Relaxed surfaces of MnGa3 (P42/mnm)

Miller indices refer to the conventional cell with roughly a = 6.2 Å, c = 7.0 Å. A slab's termination, or an adsorbate's site, needn't be the most stable one. Unless it was free, the lattice is the bulk crystal's, which may come from another functional.

A (111) slab (36 Ga and 12 Mn atoms, net moment 0.3 μB), relaxed in r2SCAN with the first 16 atoms held:
48
Lattice="8.8745 0 0 4.4372 8.0712 0 0 0 24.756" pbc="T T F"
Ga 2.989 4.556 10.847
Ga 5.885 4.556 10.847
Mn 4.437 2.496 11.008
Ga 4.437 0.097 11.49
Ga 2.219 1.973 11.803
Ga 6.656 1.973 11.803
Mn 7.607 6.008 11.803
Mn 10.142 6.008 11.803
Ga 8.874 3.849 12.115
Mn 8.874 1.45 12.597
Ga 5.885 7.461 12.759
Ga 11.863 7.461 12.759
Ga 4.437 3.002 13.402
Ga 6.656 4.789 13.656
Ga 11.093 4.789 13.656
Ga 8.874 6.575 13.909
Mn 8.874 5.069 7.191
Ga 7.491 7.09 7.297
Ga 10.258 7.09 7.297
Ga 8.874 2.647 7.613
Ga 6.644 4.346 7.926
Ga 11.105 4.346 7.926
Mn 1.256 0.459 8.049
Mn 7.618 0.459 8.049
Ga 4.437 6.275 8.119
Mn 4.437 3.95 8.903
Ga 3.011 1.848 9.014
Ga 5.863 1.848 9.014
Ga 8.874 5.534 9.66
Ga 6.573 7.136 9.938
Ga 11.175 7.136 9.938
Ga 8.874 1.014 10.215
Ga 1.437 2.095 14.567
Ga 7.437 2.095 14.567
Mn 8.874 0.019 14.708
Ga 4.437 5.702 15.334
Ga 4.437 1.269 15.402
Mn 3.14 3.546 15.553
Mn 5.734 3.546 15.553
Ga 6.537 7.475 15.729
Ga 11.211 7.475 15.729
Ga 7.502 4.965 16.379
Ga 10.246 4.965 16.379
Mn 8.874 7.087 16.445
Ga 8.874 1.089 17.026
Ga 2.423 1.605 17.367
Ga 6.451 1.605 17.367
Ga 4.437 3.116 17.673

A (111) slab (36 Ga and 12 Mn atoms, net moment 0.7 μB), relaxed in r2SCAN:
48
Lattice="8.8745 0 0 4.4372 8.0712 0 0 0 25.3996" pbc="T T F"
Ga 6.531 1.565 7.221
Ga 4.472 2.887 7.572
Mn 8.877 5.039 8.069
Ga 10.38 6.977 8.128
Ga 7.564 7.125 8.189
Ga 8.837 2.569 8.413
Ga 11.07 4.261 8.809
Ga 6.623 4.454 8.798
Mn 1.262 0.426 8.964
Mn 7.625 0.403 9.022
Ga 4.376 6.285 9.14
Mn 4.43 3.91 9.76
Ga 3.039 1.796 9.896
Ga 5.915 1.813 10.017
Ga 8.865 5.465 10.555
Ga 6.631 7.185 10.859
Ga 11.114 7.199 10.866
Ga 8.829 0.97 11.121
Ga 2.95 4.567 11.686
Ga 5.925 4.568 11.689
Mn 4.449 2.517 11.891
Ga 4.444 0.108 12.396
Ga 2.212 1.932 12.621
Mn 7.632 6.008 12.7
Mn 10.124 6.008 12.7
Ga 6.649 2.013 12.778
Ga 8.881 3.837 13.004
Mn 8.886 1.428 13.508
Ga 5.925 7.449 13.71
Ga 11.824 7.45 13.714
Ga 4.392 2.976 14.278
Ga 6.631 4.832 14.541
Ga 11.114 4.817 14.534
Ga 8.865 6.552 14.845
Ga 1.478 2.132 15.383
Ga 7.476 2.149 15.504
Mn 8.868 0.035 15.639
Ga 4.376 5.731 16.259
Mn 3.188 3.542 16.377
Mn 5.699 3.52 16.436
Ga 6.623 7.562 16.601
Ga 11.07 7.756 16.59
Ga 4.4 1.377 16.987
Ga 7.564 4.891 17.21
Ga 10.38 5.039 17.271
Mn 8.877 6.978 17.331
Ga 8.91 1.058 17.828
Ga 2.094 2.38 18.178

A (101) slab (72 Ga and 24 Mn atoms), relaxed in r2SCAN:
96
Lattice="6.2752 0 0 0 18.4211 0 0 0 28.0603" pbc="T T F"
Ga 2.838 2.75 7.286
Ga 1.043 4.529 7.385
Ga 0.202 7.57 7.422
Ga 2.143 9.131 7.381
Ga 1.981 0.188 7.529
Ga 6.143 17.542 8.213
Ga 5.24 3.186 8.478
Mn 4.162 0.912 8.632
Mn 5.484 5.633 8.611
Mn 4.005 10.251 8.599
Mn 5.436 14.893 8.658
Ga 3.756 16.74 8.816
Ga 4.092 7.65 8.904
Ga 5.428 12.298 8.917
Ga 3.161 4.943 9.143
Ga 3.098 13.909 9.109
Ga 0.019 9.581 9.303
Ga 0.1 1.201 9.827
Ga 1.232 15.945 9.848
Ga 1.133 6.797 9.901
Ga 2.072 11.479 9.851
Ga 2.425 2.323 10
Mn 0.936 4.276 10.075
Mn 2.27 8.975 10.068
Mn 0.889 13.579 10.148
Mn 2.214 18.193 10.145
Ga 5.22 5.435 11.165
Ga 4.184 10.058 11.248
Ga 4.136 0.766 11.368
Ga 5.321 14.605 11.367
Ga 3.259 7.439 11.663
Ga 6.222 11.966 11.66
Ga 3.3 16.574 11.651
Ga 6.203 2.982 11.878
Ga 2.216 4.75 12.083
Ga 1.023 9.358 12.117
Ga 2.179 13.979 12.146
Ga 1.049 0.049 12.252
Mn 4.065 5.873 13.314
Mn 5.406 1.259 13.408
Mn 5.406 10.468 13.361
Mn 4.071 15.081 13.406
Ga 4.177 3.369 13.695
Ga 5.283 7.968 13.697
Ga 4.189 12.567 13.721
Ga 5.27 17.162 13.773
Ga 0.035 5.3 13.986
Ga 3.17 9.877 14.011
Ga 3.173 0.625 14.081
Ga 0.032 14.469 14.054
Ga 2.132 7.184 14.295
Ga 1.052 11.779 14.345
Ga 1.04 2.557 14.372
Ga 2.145 16.379 14.369
Mn 2.269 4.667 14.659
Mn 0.933 9.266 14.661
Mn 2.268 13.879 14.705
Mn 0.928 0.053 14.752
Ga 4.186 5.878 15.815
Ga 5.316 10.368 15.919
Ga 4.161 14.989 15.949
Ga 5.354 1.175 15.984
Ga 3.067 2.946 16.19
Ga 0.161 7.774 16.416
Ga 3.084 12.381 16.407
Ga 0.123 16.909 16.404
Ga 0.998 5.16 16.699
Ga 2.185 9.741 16.698
Ga 1.047 14.289 16.818
Ga 2.084 0.492 16.9
Mn 5.352 6.154 17.922
Mn 4.027 10.768 17.918
Mn 4.074 1.65 17.991
Mn 5.408 15.372 17.998
Ga 5.561 3.603 18.069
Ga 3.236 4.727 18.239
Ga 4.371 8.403 18.22
Ga 5.209 12.869 18.215
Ga 4.271 17.55 18.164
Ga 3.157 14.769 18.766
Ga 0.024 0.982 18.923
Ga 6.237 10.439 18.955
Ga 2.29 12.05 19.148
Ga 0.62 7.607 19.249
Ga 0.956 16.697 19.163
Mn 1.023 5.014 19.434
Mn 2.299 9.454 19.408
Mn 2.347 0.294 19.455
Mn 0.867 14.096 19.467
Ga 2.103 2.741 19.588
Ga 3.007 6.804 19.853
Ga 5.121 5.739 20.539
Ga 3.343 16.781 20.646
Ga 4.18 1.4 20.681
Ga 5.282 15.219 20.685
Ga 5.977 3.176 20.783

A (212) slab (60 Ga and 20 Mn atoms, net moment 1.1 μB), relaxed in r2SCAN with the first 26 atoms held:
80
Lattice="9.2105 0 0 -4.2753 13.3646 0 0 0 25.064" pbc="T T F"
Mn 1.27 3.774 10.53
Mn 4.655 7.171 10.683
Ga 1.157 10.652 10.693
Ga -1.232 3.995 10.761
Ga 5.265 3.158 11.454
Ga -1.478 9.84 11.454
Ga 2.552 2.32 12.146
Ga 5.098 9.028 12.214
Mn 1.6 12.509 12.224
Mn 0.049 2.542 12.377
Ga 0.66 0.211 12.532
Ga 7.157 1.297 12.52
Ga 5.762 5.782 12.475
Ga 3.128 6.893 12.532
Ga -0.902 12.489 12.544
Ga 0.493 8.005 12.589
Mn -3.005 11.245 12.687
Mn 4.655 1.278 12.84
Ga 1.157 4.759 12.85
Ga 3.703 11.466 12.918
Ga 7.733 3.947 13.61
Ga 0.99 10.629 13.61
Ga -1.723 9.792 14.303
Ga 5.098 3.135 14.371
Mn 1.6 6.616 14.381
Mn 4.985 10.013 14.534
Ga 0.356 1.761 7.333
Ga -0.194 7.679 7.655
Ga 3.25 11.244 7.808
Ga 6.865 0.72 7.887
Mn 4.414 1.031 7.943
Mn -3.367 10.745 7.929
Ga 0.624 11.981 7.894
Ga -2.023 13.115 7.974
Ga -1.766 5.654 8.094
Ga 0.266 4.086 8.23
Mn 1.446 9.548 8.292
Ga 6.403 8.071 8.472
Mn 4.739 13.066 8.526
Ga 5.482 3.14 8.584
Ga -1.039 10.134 8.683
Ga 4.1 9.031 8.865
Ga 2.747 2.428 9.103
Mn 5.923 5.041 9.992
Ga 0.193 1.503 10.117
Ga 0.512 6.048 10.137
Ga 3.365 5.025 10.222
Ga 2.367 7.966 10.211
Mn 0.024 8.425 10.265
Ga 3.081 12.695 10.313
Ga 4.788 0.55 10.4
Ga -3.401 11.767 10.359
Ga -1.968 7.127 10.746
Ga -1.012 6.712 14.613
Ga 0.486 1.969 14.738
Ga 1.459 13.253 14.662
Ga 3.214 1.104 14.761
Mn 6.154 5.328 14.79
Ga 2.898 8.766 14.769
Ga 5.569 7.678 14.852
Ga 3.725 5.634 15.036
Ga -3.075 12.234 14.995
Mn 0.367 8.761 15.091
Ga 0.575 4.679 15.521
Ga 3.592 11.399 15.969
Ga 7.398 3.724 16.545
Ga 0.859 10.675 16.452
Mn 1.581 0.655 16.573
Ga -3.091 9.907 16.735
Mn 4.933 4.267 16.889
Ga 1.245 7.223 16.855
Ga 8.313 0.649 17.007
Ga -1.186 8.312 17.059
Mn 1.901 12.765 17.1
Ga -0.544 13.002 17.148
Ga 5.713 1.804 17.152
Ga 3.091 2.525 17.222
Ga 6.71 6.164 17.177
Mn 0.486 2.929 17.304
Ga 2.427 5.09 17.349

A (112) slab (48 Ga and 16 Mn atoms, net moment 2.1 μB), relaxed in r2SCAN:
64
Lattice="8.8745 0 0 0 11.145 0 0 0 25.0171" pbc="T T F"
Mn 0 3.549 7.714
Ga 4.437 10.277 7.689
Ga 0 1.145 7.985
Ga 2.309 2.682 8.022
Ga 6.566 2.679 8.02
Ga 4.438 7.953 8.511
Ga 1.433 5.269 8.561
Ga 7.439 5.268 8.559
Ga 2.312 11.139 8.588
Ga 6.562 11.138 8.588
Mn 4.437 1.583 8.767
Ga 1.523 8.001 8.882
Ga 7.353 8.001 8.884
Ga 4.439 4.155 9.108
Mn 0 10.033 9.136
Mn 3.169 6.263 9.869
Mn 5.706 6.263 9.869
Ga 8.873 2.843 10.276
Mn 4.438 10.72 10.472
Ga 2.16 9.888 10.91
Ga 6.716 9.889 10.91
Ga 2.946 1.613 10.983
Ga 5.927 1.614 10.984
Ga 2.234 4.354 11.152
Ga 6.639 4.354 11.152
Ga 4.438 8.268 11.161
Ga 1.515 7.09 11.455
Ga 7.36 7.088 11.455
Mn 0 9.111 11.671
Ga 0.001 0.448 11.965
Ga 4.437 5.771 12.081
Mn 1.275 2.585 12.508
Mn 7.599 2.584 12.509
Ga 4.437 10.544 12.936
Ga -0.001 4.722 13.052
Mn 0 7.204 13.346
Ga 1.515 9.226 13.562
Ga 7.359 9.225 13.562
Ga 2.235 0.816 13.865
Ga 6.64 0.816 13.866
Ga 4.436 8.046 13.856
Ga 2.947 3.556 14.033
Ga 5.928 3.556 14.034
Ga 2.159 6.425 14.107
Ga 6.714 6.426 14.107
Mn 4.437 5.595 14.545
Ga 0.001 2.326 14.741
Mn 3.169 10.051 15.148
Mn 5.706 10.051 15.148
Ga 4.436 1.014 15.909
Mn 0 6.281 15.881
Ga 1.522 8.313 16.133
Ga 7.352 8.313 16.135
Mn 4.437 3.586 16.25
Ga 2.312 5.177 16.429
Ga 6.562 5.176 16.429
Ga 4.436 8.362 16.506
Ga 1.435 11.046 16.458
Ga 7.442 11.045 16.456
Ga 2.308 2.49 16.997
Ga 6.566 2.487 16.995
Ga 0 4.024 17.033
Mn 0 1.62 17.303
Ga 4.438 6.037 17.328
